Relaxed structures from a DFT study of a free-standing 0.63 nm thick (110) film of RhAl (Pm-3m); 3 atomic layers, with 8 F atoms/nm² adsorbed in an ordered layer on the top face

They can include metastable forms, forms that only their symmetry keeps from distorting, and reference structures, such as a clean host or a free molecule. Many lattices were held, and may come from another functional.

A film (3 Al, 1 F and 3 Rh atoms), relaxed in PBEsol:
7
Lattice="2.9774 0 0 0 4.2107 0 0 0 19.2" pbc="T T F"
Rh 0.004 0 7.511
Al 1.493 2.106 7.465
Al 1.494 0.001 9.512
Rh 0.005 2.106 9.596
Rh 0.005 0.004 11.462
Al 1.494 2.102 11.81
F 1.493 2.151 13.488

A film (3 Al, 1 F and 3 Rh atoms), relaxed in PBEsol:
7
Lattice="2.9774 0 0 0 4.2107 0 0 0 19.2" pbc="T T F"
Rh 0.008 0.061 7.505
Al 1.493 2.156 7.453
Al 1.501 0.018 9.504
Rh 0.002 2.124 9.588
Rh 0.032 4.117 11.469
Al 1.521 2.099 11.809
F 0.687 1.404 13.194

A film (3 Al, 1 F and 3 Rh atoms), relaxed in PBEsol:
7
Lattice="2.9774 0 0 0 4.2107 0 0 0 19.2" pbc="T T F"
Rh 2.951 0.001 7.516
Al 1.46 2.095 7.467
Al 1.465 4.168 9.511
Rh 2.949 2.062 9.606
Rh 2.959 4.048 11.474
Al 1.497 2.009 11.853
F 0.398 1.457 13.172

A film (3 Al, 1 F and 3 Rh atoms), relaxed in PBEsol:
7
Lattice="2.9774 0 0 0 4.2107 0 0 0 19.2" pbc="T T F"
Rh 0.006 0.06 7.422
Al 1.495 2.157 7.383
Al 1.495 0.036 9.406
Rh 0.006 2.136 9.525
Rh 0.006 4.141 11.37
Al 1.495 2.079 11.813
F 0.006 1.72 13.057

A film (3 Al, 1 F and 3 Rh atoms), relaxed in r2SCAN:
7
Lattice="2.9774 0 0 0 4.2107 0 0 0 19.2" pbc="T T F"
Rh 0.006 0.062 7.409
Al 1.495 2.157 7.394
Al 1.495 0.037 9.405
Rh 0.006 2.137 9.52
Rh 0.006 4.139 11.376
Al 1.495 2.083 11.821
F 0.006 1.716 13.05

A film (3 Al, 1 F and 3 Rh atoms), relaxed in PBEsol:
7
Lattice="2.9774 0 0 0 4.2107 0 0 0 19.2" pbc="T T F"
Al 1.495 1.943 7.408
Rh 0.006 4.055 7.453
Rh 0.006 1.916 9.532
Al 1.495 4.022 9.459
Rh 0.006 3.947 11.413
Al 1.495 1.952 11.732
F 1.495 1.161 13.244

A film (3 Al, 1 F and 3 Rh atoms), relaxed in r2SCAN:
7
Lattice="2.9774 0 0 0 4.2107 0 0 0 19.2" pbc="T T F"
Al 1.495 1.942 7.418
Rh 0.006 4.056 7.439
Rh 0.006 1.916 9.528
Al 1.495 4.021 9.46
Rh 0.006 3.939 11.42
Al 1.495 1.957 11.738
F 1.495 1.166 13.238
